Relaxed structures: Pm-3m KMgF3(100) on Pm-3m LaAlO3(110)

4 cells of KMgF3(100) on 3 of LaAlO3(110), with [011] along [1-10]; the film is strained by +1.4% and −4.4% in the plane and +1.2% along its normal. The learned potential PET-MAD placed the film on the substrate, for up to three pairs of terminations. DFT then relaxed up to 6 Å on each side of the interface, with the rest of the substrate held and the rest of the film rigid, and the same atoms of each slab alone.

The interface (21 Al, 60 F, 20 K, 21 La, 20 Mg and 63 O atoms), relaxed in r2SCAN+rVV10:
205
Lattice="0 5.3384 0 -11.3245 0 0 0 0 51.2" pbc="T T F"
O -9.436 4.324 6.597
O -5.662 4.324 6.597
O -1.887 4.324 6.597
O -7.549 2.528 7.497
O -3.774 2.528 7.497
O 0.001 2.528 7.497
La -7.549 5.275 7.561
La -3.774 5.275 7.561
La 0.001 5.275 7.561
Al -9.435 2.824 7.671
Al -5.661 2.824 7.671
Al -1.886 2.824 7.671
O -9.435 1.278 8.806
O -5.661 1.278 8.806
O -1.886 1.278 8.806
O -9.437 3.895 9.123
O -5.662 3.895 9.123
O -1.887 3.895 9.123
Al -9.436 0.003 10.281
O -7.549 0.019 10.281
Al -5.661 0.003 10.281
O -3.774 0.019 10.281
Al -1.886 0.003 10.281
O 0 0.019 10.281
La -7.551 2.647 10.307
La -3.777 2.647 10.307
La -0.002 2.647 10.307
O -9.436 1.38 11.575
O -5.662 1.38 11.575
O -1.887 1.38 11.575
O -9.435 4.064 11.689
O -5.66 4.064 11.689
O -1.885 4.064 11.689
La -7.55 0 12.957
La -3.775 0 12.957
La 0 0 12.957
Al -9.437 2.669 12.957
O -7.55 2.669 12.957
Al -5.662 2.669 12.957
O -3.775 2.669 12.957
Al -1.887 2.669 12.957
O 0 2.669 12.957
O -9.437 1.335 14.292
O -5.662 1.335 14.292
O -1.887 1.335 14.292
O -9.437 4.004 14.292
O -5.662 4.004 14.292
O -1.887 4.004 14.292
Al -9.437 0 15.626
O -7.55 0 15.626
Al -5.662 0 15.626
O -3.775 0 15.626
Al -1.887 0 15.626
O 0 0 15.626
La -7.55 2.669 15.626
La -3.775 2.669 15.626
La 0 2.669 15.626
O -9.437 1.335 16.961
O -5.662 1.335 16.961
O -1.887 1.335 16.961
O -9.437 4.004 16.961
O -5.662 4.004 16.961
O -1.887 4.004 16.961
La -7.55 0 18.296
La -3.775 0 18.296
La 0 0 18.296
Al -9.437 2.669 18.296
O -7.55 2.669 18.296
Al -5.662 2.669 18.296
O -3.775 2.669 18.296
Al -1.887 2.669 18.296
O 0 2.669 18.296
O -9.476 4.059 19.573
O -5.623 4.059 19.574
O -1.888 4.079 19.569
O -9.465 1.396 19.712
O -5.635 1.396 19.712
O -1.887 1.386 19.692
O -7.55 0.021 20.811
La -11.281 2.664 20.929
La -3.818 2.664 20.928
O -11.283 0.031 21.038
O -3.816 0.032 21.038
Al -1.887 0.01 20.957
La -7.549 2.627 20.951
Al -9.379 5.324 21.018
Al -5.721 5.324 21.019
O -1.888 3.934 22.125
O -9.318 3.858 22.158
O -5.781 3.858 22.159
O -1.887 1.23 22.414
O -9.229 1.207 22.585
O -5.87 1.208 22.584
Al -1.887 2.735 23.425
O -11.287 2.506 23.474
O -3.812 2.505 23.474
Al -9.434 2.799 23.609
Al -5.665 2.799 23.61
La -3.705 5.273 23.666
La -0.069 5.273 23.668
La -7.549 0.006 24.13
O -7.55 2.639 24.171
O -1.888 3.866 24.75
O -9.645 4.256 24.713
O -5.452 4.257 24.713
F -3.359 0.914 25.981
F -0.394 0.905 25.981
F -8.871 0.991 26.183
F -6.204 1.01 26.17
Mg -1.892 2.598 26.439
Mg -7.546 2.375 26.635
Mg -10.236 4.875 26.617
Mg -4.862 4.883 26.617
F -3.445 3.623 26.923
F -0.333 3.616 26.922
F -8.867 3.642 27.088
F -6.241 3.659 27.085
F -1.89 2.189 28.51
K -1.887 4.99 28.551
F -10.355 5.183 28.602
F -4.745 5.189 28.602
F -7.544 2.08 28.652
K -10.384 2.351 28.695
K -4.72 2.357 28.695
K -7.554 4.943 28.798
F -3.297 0.999 30.646
F -0.48 0.997 30.645
Mg -7.55 2.297 30.636
Mg -1.889 2.319 30.577
F -8.977 3.647 30.605
F -6.124 3.648 30.605
F -3.294 3.672 30.558
F -0.483 3.67 30.559
Mg -10.391 5.01 30.619
Mg -4.71 5.011 30.619
F -8.972 0.982 30.708
F -6.129 0.982 30.711
K -10.382 2.324 32.627
F -7.55 2.324 32.627
K -4.719 2.324 32.627
F -1.888 2.324 32.627
F -10.382 4.993 32.627
K -7.55 4.993 32.627
F -4.719 4.993 32.627
K -1.888 4.993 32.627
F -8.966 0.99 34.625
F -6.135 0.99 34.625
F -3.304 0.99 34.625
F -0.472 0.99 34.625
Mg -7.55 2.324 34.625
Mg -1.888 2.324 34.625
F -8.966 3.659 34.625
F -6.135 3.659 34.625
F -3.304 3.659 34.625
F -0.472 3.659 34.625
Mg -10.382 4.993 34.625
Mg -4.719 4.993 34.625
K -10.382 2.324 36.623
F -7.55 2.324 36.623
K -4.719 2.324 36.623
F -1.888 2.324 36.623
F -10.382 4.993 36.623
K -7.55 4.993 36.623
F -4.719 4.993 36.623
K -1.888 4.993 36.623
F -8.966 0.99 38.621
F -6.135 0.99 38.621
F -3.304 0.99 38.621
F -0.472 0.99 38.621
Mg -7.55 2.324 38.621
Mg -1.888 2.324 38.621
F -8.966 3.659 38.621
F -6.135 3.659 38.621
F -3.304 3.659 38.621
F -0.472 3.659 38.621
Mg -10.382 4.993 38.621
Mg -4.719 4.993 38.621
K -10.385 2.323 40.617
F -7.551 2.325 40.624
K -4.723 2.323 40.617
F -1.889 2.325 40.624
F -10.383 4.995 40.624
K -7.554 4.992 40.617
F -4.72 4.995 40.624
K -1.891 4.992 40.617
F -8.967 0.99 42.618
F -6.135 0.991 42.62
F -3.304 0.99 42.618
F -0.473 0.991 42.62
Mg -7.552 2.325 42.633
Mg -1.889 2.325 42.633
F -8.966 3.66 42.62
F -6.136 3.659 42.618
F -3.304 3.66 42.62
F -0.473 3.659 42.618
Mg -10.383 4.995 42.633
Mg -4.72 4.995 42.633
K -10.381 2.327 44.576
F -7.553 2.327 44.631
K -4.719 2.327 44.576
F -1.89 2.327 44.631
F -10.384 4.996 44.631
K -7.55 4.996 44.576
F -4.721 4.996 44.631
K -1.887 4.996 44.576

The strained slab of Pm-3m KMgF3(100) alone (60 F, 20 K and 20 Mg atoms), relaxed in r2SCAN+rVV10:
100
Lattice="0 5.3384 0 -11.3245 0 0 0 0 32" pbc="T T F"
F -8.966 0.987 6.965
F -6.135 0.987 6.962
F -3.304 0.989 6.966
F -0.473 0.988 6.964
F -8.968 3.655 6.967
F -6.136 3.658 6.972
F -3.306 3.656 6.965
F -0.474 3.659 6.968
Mg -7.55 2.321 7.084
Mg -1.888 2.323 7.083
Mg -10.381 4.992 7.083
Mg -4.719 4.992 7.083
K -10.382 2.326 8.979
F -7.552 2.319 9.038
K -4.718 2.327 8.979
F -1.889 2.323 9.037
F -10.383 4.992 9.037
K -7.548 4.986 8.982
F -4.72 4.993 9.037
K -1.886 4.99 8.98
F -8.967 0.988 11.03
F -6.135 0.986 11.028
F -3.303 0.987 11.029
F -0.474 0.985 11.028
Mg -7.55 2.321 11.037
Mg -1.887 2.321 11.037
F -8.965 3.656 11.026
F -6.135 3.656 11.027
F -3.304 3.655 11.027
F -0.471 3.655 11.028
Mg -10.381 4.991 11.037
Mg -4.718 4.991 11.037
K -10.381 2.321 13.034
F -7.55 2.321 13.034
K -4.719 2.321 13.034
F -1.888 2.321 13.034
F -10.381 4.99 13.034
K -7.55 4.99 13.034
F -4.719 4.99 13.034
K -1.888 4.99 13.034
F -8.966 0.986 15.031
F -6.135 0.986 15.031
F -3.304 0.986 15.031
F -0.472 0.986 15.031
Mg -7.55 2.321 15.031
Mg -1.888 2.321 15.031
F -8.966 3.656 15.031
F -6.135 3.656 15.031
F -3.304 3.656 15.031
F -0.472 3.656 15.031
Mg -10.381 4.99 15.031
Mg -4.719 4.99 15.031
K -10.381 2.321 17.03
F -7.55 2.321 17.03
K -4.719 2.321 17.03
F -1.888 2.321 17.03
F -10.381 4.99 17.03
K -7.55 4.99 17.03
F -4.719 4.99 17.03
K -1.888 4.99 17.03
F -8.966 0.986 19.028
F -6.135 0.986 19.028
F -3.304 0.986 19.028
F -0.472 0.986 19.028
Mg -7.55 2.321 19.028
Mg -1.888 2.321 19.028
F -8.966 3.656 19.028
F -6.135 3.656 19.028
F -3.304 3.656 19.028
F -0.472 3.656 19.028
Mg -10.381 4.99 19.028
Mg -4.719 4.99 19.028
K -10.385 2.32 21.023
F -7.551 2.322 21.03
K -4.723 2.32 21.023
F -1.889 2.322 21.03
F -10.383 4.992 21.03
K -7.554 4.989 21.023
F -4.72 4.992 21.03
K -1.891 4.989 21.023
F -8.967 0.987 23.025
F -6.135 0.988 23.027
F -3.304 0.987 23.025
F -0.473 0.988 23.027
Mg -7.551 2.322 23.04
Mg -1.889 2.322 23.04
F -8.966 3.657 23.027
F -6.136 3.656 23.025
F -3.304 3.657 23.027
F -0.473 3.656 23.025
Mg -10.383 4.991 23.04
Mg -4.72 4.991 23.04
K -10.381 2.324 24.983
F -7.552 2.324 25.038
K -4.718 2.324 24.983
F -1.89 2.324 25.038
F -10.384 4.993 25.038
K -7.55 4.993 24.983
F -4.721 4.993 25.038
K -1.887 4.993 24.983

The interface (21 Al, 60 F, 20 K, 21 La, 20 Mg and 63 O atoms), relaxed in r2SCAN+rVV10:
205
Lattice="0 5.3384 0 -11.3245 0 0 0 0 51.84" pbc="T T F"
O -9.436 4.324 6.748
O -5.662 4.324 6.748
O -1.887 4.324 6.748
O -7.549 2.528 7.648
O -3.774 2.528 7.648
O 0.001 2.528 7.648
La -7.549 5.275 7.712
La -3.774 5.275 7.712
La 0.001 5.275 7.712
Al -9.435 2.824 7.821
Al -5.661 2.824 7.821
Al -1.886 2.824 7.821
O -9.435 1.278 8.956
O -5.661 1.278 8.956
O -1.886 1.278 8.956
O -9.437 3.895 9.274
O -5.662 3.895 9.274
O -1.887 3.895 9.274
Al -9.436 0.003 10.431
O -7.549 0.019 10.432
Al -5.661 0.003 10.431
O -3.774 0.019 10.432
Al -1.886 0.003 10.431
O 0 0.019 10.432
La -7.551 2.647 10.457
La -3.777 2.647 10.457
La -0.002 2.647 10.457
O -9.436 1.38 11.725
O -5.662 1.38 11.725
O -1.887 1.38 11.725
O -9.435 4.064 11.84
O -5.66 4.064 11.84
O -1.885 4.064 11.84
La -7.55 0 13.108
La -3.775 0 13.108
La 0 0 13.108
Al -9.437 2.669 13.108
O -7.55 2.669 13.108
Al -5.662 2.669 13.108
O -3.775 2.669 13.108
Al -1.887 2.669 13.108
O 0 2.669 13.108
O -9.437 1.335 14.442
O -5.662 1.335 14.442
O -1.887 1.335 14.442
O -9.437 4.004 14.442
O -5.662 4.004 14.442
O -1.887 4.004 14.442
Al -9.437 0 15.777
O -7.55 0 15.777
Al -5.662 0 15.777
O -3.775 0 15.777
Al -1.887 0 15.777
O 0 0 15.777
La -7.55 2.669 15.777
La -3.775 2.669 15.777
La 0 2.669 15.777
O -9.437 1.335 17.112
O -5.662 1.335 17.112
O -1.887 1.335 17.112
O -9.437 4.004 17.112
O -5.662 4.004 17.112
O -1.887 4.004 17.112
La -7.55 0 18.446
La -3.775 0 18.446
La 0 0 18.446
Al -9.437 2.669 18.446
O -7.55 2.669 18.446
Al -5.662 2.669 18.446
O -3.775 2.669 18.446
Al -1.887 2.669 18.446
O 0 2.669 18.446
O -9.429 4.08 19.708
O -5.696 4.076 19.709
O -1.861 4.064 19.72
O -9.438 1.389 19.837
O -5.664 1.399 19.861
O -1.883 1.396 19.866
Al -9.461 0.007 21.11
O -0.018 0.033 21.146
La -3.754 2.633 21.139
La -0.027 2.646 21.094
La -7.54 2.653 21.056
Al -5.611 5.331 21.135
O -3.763 5.324 21.056
O -7.54 0.051 21.155
Al -1.911 5.326 21.169
O -9.446 3.885 22.249
O -5.669 3.865 22.267
O -1.863 3.851 22.295
O -9.483 1.255 22.593
O -5.543 1.233 22.66
O -1.95 1.25 22.694
Al -9.416 2.8 23.675
Al -5.681 2.81 23.711
La -7.555 5.276 23.692
O -7.549 2.458 23.755
Al -1.888 2.831 23.778
O -11.307 2.514 23.944
La -11.285 5.297 23.877
O -3.786 2.604 24.065
La -3.826 5.333 24.255
O -9.353 4.238 24.773
O -5.796 4.237 24.837
O -1.838 4.341 24.831
F -4.169 0.195 26.747
F -7.354 2.492 27.036
K -10.189 2.777 27.04
K -4.435 2.781 27.009
F -10.292 0.163 27.081
F -1.627 2.512 27.105
K -7.42 5.198 27.095
K -1.573 5.27 27.286
F -5.87 4.006 28.905
Mg -4.457 0.004 29.031
F -5.853 1.311 28.983
Mg -7.3 2.622 28.984
F -8.727 3.98 29.009
F -3.082 3.981 29.013
Mg -10.146 0.007 29.06
F -8.708 1.297 29.113
F -3.069 1.313 29.118
Mg -1.644 2.631 29.061
F -0.218 3.972 29.095
F -0.237 1.315 29.206
K -4.478 2.648 31.05
F -7.256 2.666 31.018
K -7.306 5.318 31.042
F -4.503 5.3 31.036
K -10.121 2.649 31.055
F -1.679 2.676 31.066
F -10.108 5.297 31.067
K -1.636 5.321 31.084
F -8.717 1.315 33.053
F -5.886 1.315 33.053
F -3.055 1.315 33.053
F -0.224 1.315 33.053
Mg -7.302 2.649 33.053
Mg -1.639 2.649 33.053
F -8.717 3.984 33.053
F -5.886 3.984 33.053
F -3.055 3.984 33.053
F -0.224 3.984 33.053
Mg -10.133 5.319 33.053
Mg -4.471 5.319 33.053
K -10.133 2.649 35.051
F -7.302 2.649 35.051
K -4.471 2.649 35.051
F -1.639 2.649 35.051
F -10.133 5.319 35.051
K -7.302 5.319 35.051
F -4.471 5.319 35.051
K -1.639 5.319 35.051
F -8.717 1.315 37.049
F -5.886 1.315 37.049
F -3.055 1.315 37.049
F -0.224 1.315 37.049
Mg -7.302 2.649 37.049
Mg -1.639 2.649 37.049
F -8.717 3.984 37.049
F -5.886 3.984 37.049
F -3.055 3.984 37.049
F -0.224 3.984 37.049
Mg -10.133 5.319 37.049
Mg -4.471 5.319 37.049
K -10.133 2.649 39.047
F -7.302 2.649 39.047
K -4.471 2.649 39.047
F -1.639 2.649 39.047
F -10.133 5.319 39.047
K -7.302 5.319 39.047
F -4.471 5.319 39.047
K -1.639 5.319 39.047
Mg -7.301 2.65 41.044
Mg -1.639 2.65 41.044
Mg -10.132 5.319 41.044
Mg -4.47 5.319 41.044
F -8.718 1.315 41.052
F -5.887 1.314 41.053
F -3.056 1.315 41.052
F -0.225 1.314 41.053
F -8.718 3.983 41.053
F -5.887 3.984 41.052
F -3.056 3.983 41.053
F -0.225 3.984 41.052
F -7.303 2.651 43.043
F -1.641 2.651 43.043
F -10.134 5.32 43.043
F -4.472 5.32 43.043
K -10.135 2.651 43.096
K -4.472 2.651 43.096
K -7.304 5.32 43.096
K -1.641 5.32 43.096
Mg -7.302 2.651 44.995
Mg -1.64 2.651 44.995
Mg -10.133 5.32 44.995
Mg -4.471 5.32 44.995
F -8.72 1.318 45.111
F -5.888 1.315 45.114
F -3.058 1.318 45.111
F -0.225 1.315 45.114
F -8.719 3.984 45.114
F -5.889 3.987 45.111
F -3.057 3.984 45.114
F -0.226 3.987 45.111

The strained slab of Pm-3m KMgF3(100) alone (60 F, 20 K and 20 Mg atoms), relaxed in r2SCAN+rVV10:
100
Lattice="0 5.3384 0 -11.3245 0 0 0 0 32" pbc="T T F"
K -10.128 2.645 7.021
F -7.298 2.645 6.964
K -4.466 2.645 7.021
F -1.636 2.645 6.964
F -10.129 5.314 6.964
K -7.297 5.315 7.021
F -4.467 5.314 6.964
K -1.635 5.315 7.021
F -8.713 1.31 8.975
F -5.882 1.31 8.975
F -3.051 1.31 8.975
F -0.22 1.31 8.975
Mg -7.297 2.645 8.955
Mg -1.635 2.645 8.955
F -8.713 3.979 8.975
F -5.882 3.979 8.975
F -3.051 3.979 8.975
F -0.219 3.979 8.975
Mg -10.128 5.314 8.955
Mg -4.466 5.314 8.955
K -10.128 2.644 10.978
F -7.297 2.644 10.97
K -4.466 2.644 10.978
F -1.635 2.644 10.97
F -10.128 5.314 10.97
K -7.297 5.314 10.978
F -4.466 5.314 10.97
K -1.635 5.314 10.978
F -8.713 1.309 12.975
F -5.881 1.309 12.975
F -3.05 1.309 12.975
F -0.219 1.309 12.975
Mg -7.297 2.644 12.975
Mg -1.635 2.644 12.975
F -8.713 3.978 12.975
F -5.881 3.978 12.975
F -3.05 3.978 12.975
F -0.219 3.978 12.975
Mg -10.128 5.313 12.975
Mg -4.466 5.313 12.975
K -10.128 2.644 14.973
F -7.297 2.644 14.973
K -4.466 2.644 14.973
F -1.635 2.644 14.973
F -10.128 5.313 14.973
K -7.297 5.313 14.973
F -4.466 5.313 14.973
K -1.635 5.313 14.973
F -8.713 1.309 16.971
F -5.881 1.309 16.971
F -3.05 1.309 16.971
F -0.219 1.309 16.971
Mg -7.297 2.644 16.971
Mg -1.635 2.644 16.971
F -8.713 3.978 16.971
F -5.881 3.978 16.971
F -3.05 3.978 16.971
F -0.219 3.978 16.971
Mg -10.128 5.313 16.971
Mg -4.466 5.313 16.971
K -10.128 2.644 18.969
F -7.297 2.644 18.969
K -4.466 2.644 18.969
F -1.635 2.644 18.969
F -10.128 5.313 18.969
K -7.297 5.313 18.969
F -4.466 5.313 18.969
K -1.635 5.313 18.969
F -8.714 1.31 20.974
F -5.882 1.309 20.974
F -3.051 1.31 20.974
F -0.22 1.309 20.974
Mg -7.296 2.645 20.966
Mg -1.634 2.645 20.966
F -8.713 3.978 20.974
F -5.883 3.979 20.974
F -3.051 3.978 20.974
F -0.22 3.979 20.974
Mg -10.128 5.314 20.966
Mg -4.465 5.314 20.966
K -10.13 2.646 23.017
F -7.298 2.646 22.965
K -4.468 2.646 23.017
F -1.636 2.646 22.965
F -10.13 5.315 22.965
K -7.299 5.315 23.017
F -4.467 5.315 22.965
K -1.637 5.315 23.017
Mg -7.297 2.646 24.917
Mg -1.635 2.646 24.917
Mg -10.128 5.315 24.917
Mg -4.466 5.315 24.917
F -8.715 1.312 25.032
F -5.883 1.309 25.036
F -3.053 1.312 25.032
F -0.221 1.309 25.036
F -8.714 3.978 25.036
F -5.884 3.981 25.032
F -3.052 3.978 25.036
F -0.222 3.981 25.032
